Relaxed structures: Nb2Te

One point defect at a time was put into Nb2Te: Nb vacancy (13-fold site); Nb-on-Te antisite; H interstitial. The perfect cell has 24 atoms. Its lattice was held, and the atoms relaxed.

Nb2Te (P4/nmm), relaxed in r2SCAN+D3(BJ):
{"group": "P4/nmm", "origin": 2, "cell": {"a": 3.472, "c": 10.616}, "sites": [["Nb", "2c", 0.25, 0.25, 0.0708], ["Nb", "2c", 0.25, 0.25, 0.7808], ["Te", "2c", 0.25, 0.25, 0.3547]]}

Nb2Te (P4/nmm), relaxed in rVV10:
{"group": "P4/nmm", "origin": 2, "cell": {"a": 3.513, "c": 10.898}, "sites": [["Nb", "2c", 0.25, 0.25, 0.0701], ["Nb", "2c", 0.25, 0.25, 0.7847], ["Te", "2c", 0.25, 0.25, 0.3532]]}

Nb2Te (P4/nmm), relaxed in r2SCAN+D3(BJ)-ATM:
{"group": "P4/nmm", "origin": 2, "cell": {"a": 3.479, "c": 10.713}, "sites": [["Nb", "2c", 0.25, 0.25, 0.0703], ["Nb", "2c", 0.25, 0.25, 0.7828], ["Te", "2c", 0.25, 0.25, 0.352]]}

A neutral Nb vacancy (13-fold site) in Nb2Te (P4/nmm), 24-atom cell, relaxed in r2SCAN+D3(BJ):
{"group": "I4mm", "cell": {"a": 6.945, "c": 21.232}, "sites": [["Nb", "2a", 0, 0, 0.0373], ["Nb", "2a", 0, 0, 0.5349], ["Nb", "2a", 0, 0, 0.8868], ["Nb", "4b", 0, 0.5, 0.0345], ["Nb", "4b", 0, 0.5, 0.3891], ["Nb", "8c", 0.2474, 0.2474, 0.4638], ["Nb", "8c", 0.2495, 0.2495, 0.1087], ["Te", "2a", 0, 0, 0.179], ["Te", "2a", 0, 0, 0.6774], ["Te", "4b", 0, 0.5, 0.1769], ["Te", "8c", 0.2489, 0.2489, 0.3252]]}

A neutral Nb vacancy (13-fold site) in Nb2Te (P4/nmm), 24-atom cell, relaxed in rVV10:
{"group": "I4mm", "cell": {"a": 7.026, "c": 21.797}, "sites": [["Nb", "2a", 0, 0, 0.0367], ["Nb", "2a", 0, 0, 0.5347], ["Nb", "2a", 0, 0, 0.8893], ["Nb", "4b", 0, 0.5, 0.0342], ["Nb", "4b", 0, 0.5, 0.3915], ["Nb", "8c", 0.2468, 0.2468, 0.4642], ["Nb", "8c", 0.2499, 0.2499, 0.1068], ["Te", "2a", 0, 0, 0.1776], ["Te", "2a", 0, 0, 0.6768], ["Te", "4b", 0, 0.5, 0.176], ["Te", "8c", 0.2491, 0.2491, 0.3262]]}

A neutral Nb vacancy (13-fold site) in Nb2Te (P4/nmm), 24-atom cell, relaxed in r2SCAN+D3(BJ)-ATM:
{"group": "I4mm", "cell": {"a": 6.958, "c": 21.426}, "sites": [["Nb", "2a", 0, 0, 0.0371], ["Nb", "2a", 0, 0, 0.5347], ["Nb", "2a", 0, 0, 0.8879], ["Nb", "4b", 0, 0.5, 0.0343], ["Nb", "4b", 0, 0.5, 0.3901], ["Nb", "8c", 0.2475, 0.2475, 0.4642], ["Nb", "8c", 0.2495, 0.2495, 0.1078], ["Te", "2a", 0, 0, 0.1775], ["Te", "2a", 0, 0, 0.676], ["Te", "4b", 0, 0.5, 0.1755], ["Te", "8c", 0.2492, 0.2492, 0.3266]]}

A neutral Nb-on-Te antisite in Nb2Te (P4/nmm), 24-atom cell, relaxed in r2SCAN+D3(BJ):
{"group": "I4mm", "cell": {"a": 6.945, "c": 21.232}, "sites": [["Nb", "2a", 0, 0, 0.0341], ["Nb", "2a", 0, 0, 0.1788], ["Nb", "2a", 0, 0, 0.391], ["Nb", "2a", 0, 0, 0.5362], ["Nb", "2a", 0, 0, 0.8895], ["Nb", "4b", 0, 0.5, 0.0353], ["Nb", "4b", 0, 0.5, 0.3899], ["Nb", "8c", 0.2438, 0.2438, 0.111], ["Nb", "8c", 0.2497, 0.2497, 0.4637], ["Te", "2a", 0, 0, 0.676], ["Te", "4b", 0, 0.5, 0.18], ["Te", "8c", 0.2486, 0.2486, 0.3213]]}

A neutral Nb-on-Te antisite in Nb2Te (P4/nmm), 24-atom cell, relaxed in rVV10:
{"group": "I4mm", "cell": {"a": 7.026, "c": 21.797}, "sites": [["Nb", "2a", 0, 0, 0.0336], ["Nb", "2a", 0, 0, 0.1749], ["Nb", "2a", 0, 0, 0.3931], ["Nb", "2a", 0, 0, 0.5359], ["Nb", "2a", 0, 0, 0.8915], ["Nb", "4b", 0, 0.5, 0.0352], ["Nb", "4b", 0, 0.5, 0.392], ["Nb", "8c", 0.243, 0.243, 0.1091], ["Nb", "8c", 0.2495, 0.2495, 0.4642], ["Te", "2a", 0, 0, 0.6747], ["Te", "4b", 0, 0.5, 0.1795], ["Te", "8c", 0.2489, 0.2489, 0.3224]]}

A neutral Nb-on-Te antisite in Nb2Te (P4/nmm), 24-atom cell, relaxed in r2SCAN+D3(BJ)-ATM:
{"group": "I4mm", "cell": {"a": 6.958, "c": 21.426}, "sites": [["Nb", "2a", 0, 0, 0.0337], ["Nb", "2a", 0, 0, 0.1763], ["Nb", "2a", 0, 0, 0.3922], ["Nb", "2a", 0, 0, 0.536], ["Nb", "2a", 0, 0, 0.8904], ["Nb", "4b", 0, 0.5, 0.0351], ["Nb", "4b", 0, 0.5, 0.3909], ["Nb", "8c", 0.244, 0.244, 0.1099], ["Nb", "8c", 0.2496, 0.2496, 0.4641], ["Te", "2a", 0, 0, 0.6748], ["Te", "4b", 0, 0.5, 0.1788], ["Te", "8c", 0.2488, 0.2488, 0.3228]]}

A neutral H interstitial in Nb2Te (P4/nmm), 24-atom cell, relaxed in r2SCAN+D3(BJ):
25
Lattice="0 6.9446 0 -6.9446 0 0 3.4723 3.4723 10.616" pbc="T T T"
Nb -5.258 3.465 0.816
Nb -1.686 3.465 0.816
Nb -5.208 6.908 0.821
Nb -1.737 6.908 0.821
H -3.472 2.699 0.882
Nb 0 1.69 2.393
Nb -3.472 5.194 2.403
Nb 0 5.183 2.372
Nb -3.472 1.657 2.453
Te -5.208 3.433 3.824
Te -1.736 3.433 3.824
Te -5.214 6.904 3.856
Te -1.731 6.904 3.856
Te -3.472 5.163 6.901
Te 0 5.156 6.901
Te -3.472 8.633 6.89
Te 0 8.635 6.901
Nb -1.741 3.421 8.333
Nb 1.741 3.421 8.333
Nb -1.736 6.897 8.341
Nb 1.736 6.897 8.341
Nb 0 5.145 9.879
Nb -3.472 5.173 9.915
Nb -3.472 8.649 9.893
Nb 0 8.651 9.912

A neutral H interstitial in Nb2Te (P4/nmm), 24-atom cell, relaxed in rVV10:
25
Lattice="0 7.026 0 -7.026 0 0 3.513 3.513 10.8984" pbc="T T T"
Nb -5.322 3.505 0.83
Nb -1.704 3.505 0.83
Nb -5.27 6.987 0.833
Nb -1.756 6.987 0.833
H -3.513 2.731 0.894
Nb 0 1.703 2.412
Nb 0 5.245 2.386
Nb -3.513 5.26 2.426
Nb -3.513 1.667 2.481
Te -5.268 3.471 3.905
Te -1.758 3.471 3.905
Te -5.274 6.985 3.946
Te -1.752 6.985 3.946
Te -3.513 5.225 7.105
Te 0 5.218 7.103
Te -3.513 8.736 7.093
Te 0 8.739 7.102
Nb -1.76 3.464 8.595
Nb 1.76 3.464 8.595
Nb -1.754 6.981 8.612
Nb 1.754 6.981 8.612
Nb 0 5.202 10.15
Nb -3.513 5.231 10.187
Nb -3.513 8.752 10.165
Nb 0 8.753 10.184

A neutral H interstitial in Nb2Te (P4/nmm), 24-atom cell, relaxed in r2SCAN+D3(BJ)-ATM:
25
Lattice="0 6.9575 0 -6.9575 0 0 3.4788 3.4788 10.713" pbc="T T T"
Nb -5.269 3.472 0.818
Nb -1.689 3.472 0.818
Nb -5.217 6.921 0.823
Nb -1.74 6.921 0.823
H -3.479 2.705 0.882
Nb 0 1.692 2.396
Nb -3.479 5.205 2.405
Nb 0 5.194 2.372
Nb -3.479 1.661 2.455
Te -5.218 3.44 3.83
Te -1.74 3.44 3.83
Te -5.223 6.918 3.863
Te -1.735 6.918 3.863
Te -3.479 5.172 6.993
Te 0 5.164 6.992
Te -3.479 8.648 6.982
Te 0 8.651 6.992
Nb -1.744 3.427 8.43
Nb 1.744 3.427 8.43
Nb -1.738 6.909 8.438
Nb 1.738 6.909 8.438
Nb -3.479 5.182 10.012
Nb 0 5.154 9.975
Nb -3.479 8.665 9.99
Nb 0 8.668 10.008
